Y4Sb2Te3 (P-43m)

Y4Sb2Te3 was derived from Y4As2Te3 (P-43m; itself a randomly generated crystal) by replacing As by Sb.

We optimised the atoms and lattice with plane-wave r2SCAN in our DFT code, keeping the symmetry. We then ran the hybrid HSE06 (VASP) on the result. For comparison we relaxed it with PBE (VASP) and the machine-learned potential PET-MAD-S 1.6.

Computing times, on virtual CPUs of a shared Intel Xeon (Granite Rapids) server
Method | k-points | One run
r2SCAN (our DFT code) | 4×4×4 | 1.7 min on 1 CPU
r2SCAN (VASP) | 4×4×4 | not given
PBE (VASP) | 4×4×4 | not given
SCAN (VASP) | 4×4×4 | not given
HSE06 (VASP) | 2×2×2 | not given
PET-MAD-S 1.6 | n/a | under 1 s on 1 CPU
One run is the wall time to compute the 9-atom cell from scratch, at fixed geometry with those k-points, plus any analysis of its bands, orbitals and charges, which differs between methods.

A machine-learned potential finds that this structure, once disturbed, distorts and gains at least 174 meV per atom. Spin-orbit coupling is left out of the properties listed below, though the crystal holds Te.

The crystal is cubic, P-43m (No. 215), with a = 7.180 Å. Its sites are Sb 1a (0, 0, 0), 1b (1/2, 1/2, 1/2); Y 4e (0.237, 0.237, 0.237); Te 3d (0, 0, 1/2). Y has 2 Sb at 2.95 to 3.27 and 3 Te at 3.06 Å.

Property | r2SCAN | HSE06 | PBE | PET-MAD-S 1.6
Band gap (eV) | 0.16 | 0.47 | 0.00 | n/a
Formation energy (eV/atom) | −0.977 | n/a | −0.768 | −0.994
Volume per atom (Å³) | 41.13 | n/a | 41.05 | 40.12

The r2SCAN gap is so narrow that the bands may be crossed or inverted.

At 0 K, PET-MAD-S 1.6 finds it unstable against strain.